Relaxed crystal structures

LiZnSCl (R3m), relaxed in r2SCAN:
{"group": "R3m", "cell": {"a": 3.831, "c": 19.069}, "sites": [["Zn", "3a", 0, 0, 0], ["Li", "3a", 0, 0, 0.5074], ["Cl", "3a", 0, 0, 0.1291], ["S", "3a", 0, 0, 0.6341]]}

NaLiBrCl (R3m), relaxed in r2SCAN:
{"group": "R3m", "cell": {"a": 4.252, "c": 20.885}, "sites": [["Na", "3a", 0, 0, 0], ["Li", "3a", 0, 0, 0.5085], ["Br", "3a", 0, 0, 0.1357], ["Cl", "3a", 0, 0, 0.6205]]}

NaLiBrCl (R3m), relaxed in r2SCAN:
{"group": "R3m", "cell": {"a": 3.912, "c": 19.333}, "sites": [["Na", "3a", 0, 0, 0], ["Li", "3a", 0, 0, 0.4919], ["Br", "3a", 0, 0, 0.238], ["Cl", "3a", 0, 0, 0.7508]]}

KNaHCl (R3m), relaxed in r2SCAN:
{"group": "R3m", "cell": {"a": 3.979, "c": 19.823}, "sites": [["K", "3a", 0, 0, 0], ["Na", "3a", 0, 0, 0.5153], ["H", "3a", 0, 0, 0.252], ["Cl", "3a", 0, 0, 0.7694]]}

KNaHF (R3m), relaxed in r2SCAN:
{"group": "R3m", "cell": {"a": 3.564, "c": 17.87}, "sites": [["K", "3a", 0, 0, 0], ["Na", "3a", 0, 0, 0.4942], ["H", "3a", 0, 0, 0.2347], ["F", "3a", 0, 0, 0.7558]]}

KCaHS (R3m), relaxed in PBEsol:
{"group": "R3m", "cell": {"a": 4.029, "c": 19.859}, "sites": [["K", "3a", 0, 0, 0], ["Ca", "3a", 0, 0, 0.5006], ["H", "3a", 0, 0, 0.2375], ["S", "3a", 0, 0, 0.7667]]}

KOCN (R3m), relaxed in r2SCAN:
{"group": "R3m", "cell": {"a": 4.151, "c": 15.938}, "sites": [["K", "3a", 0, 0, 0], ["C", "3a", 0, 0, 0.4977], ["O", "3a", 0, 0, 0.5741], ["N", "3a", 0, 0, 0.4233]]}

KNaLiAs (R3m), relaxed in PBEsol:
{"group": "R3m", "cell": {"a": 4.669, "c": 16.369}, "sites": [["As", "3a", 0, 0, 0], ["Li", "3a", 0, 0, 0.3241], ["K", "3a", 0, 0, 0.5353], ["Na", "3a", 0, 0, 0.7354]]}

KNaLiAs (R3m), relaxed in r2SCAN:
{"group": "R3m", "cell": {"a": 4.692, "c": 16.377}, "sites": [["As", "3a", 0, 0, 0], ["Li", "3a", 0, 0, 0.3224], ["K", "3a", 0, 0, 0.5317], ["Na", "3a", 0, 0, 0.7318]]}

K2NaP (R3m), relaxed in r2SCAN:
{"group": "R3m", "cell": {"a": 5.11, "c": 16.124}, "sites": [["P", "3a", 0, 0, 0], ["Na", "3a", 0, 0, 0.3259], ["K", "3a", 0, 0, 0.5632], ["K", "3a", 0, 0, 0.7754]]}

KNaLiAs (P63mc), relaxed in r2SCAN:
{"group": "P6_3mc", "cell": {"a": 4.731, "c": 11.35}, "sites": [["As", "2b", "1/3", "2/3", 0.25], ["Li", "2a", 0, 0, 0.2489], ["K", "2b", "1/3", "2/3", 0.5608], ["Na", "2b", "1/3", "2/3", 0.847]]}

KNaLiAs (Pmn21), relaxed in r2SCAN:
{"group": "Pmn2_1", "cell": {"a": 4.787, "b": 6.854, "c": 6.503}, "sites": [["As", "2a", 0, 0.2001, 0.25], ["Li", "2a", 0, 0.9035, 0.5478], ["Na", "2a", 0, 0.8747, 0.9832], ["K", "2a", 0, 0.4237, 0.7616]]}

KNaLiAs (P-3m1), relaxed in r2SCAN:
{"group": "P-3m1", "cell": {"a": 4.799, "c": 10.171}, "sites": [["As", "2d", "1/3", "2/3", 0.2209], ["Li", "2c", 0, 0, 0.2073], ["K", "2d", "1/3", "2/3", 0.6019], ["Na", "2d", "1/3", "2/3", 0.9227]]}

KNaLiAs (P21/m), relaxed in r2SCAN:
{"group": "P2_1/m", "cell": {"a": 6.272, "b": 4.704, "c": 6.981, "beta": 93.32}, "sites": [["K", "2e", 0.0966, 0.25, 0.2148], ["Na", "2e", 0.6578, 0.25, 0.4851], ["Li", "2e", 0.5844, 0.25, 0.0646], ["As", "2e", 0.3151, 0.25, 0.7664]]}
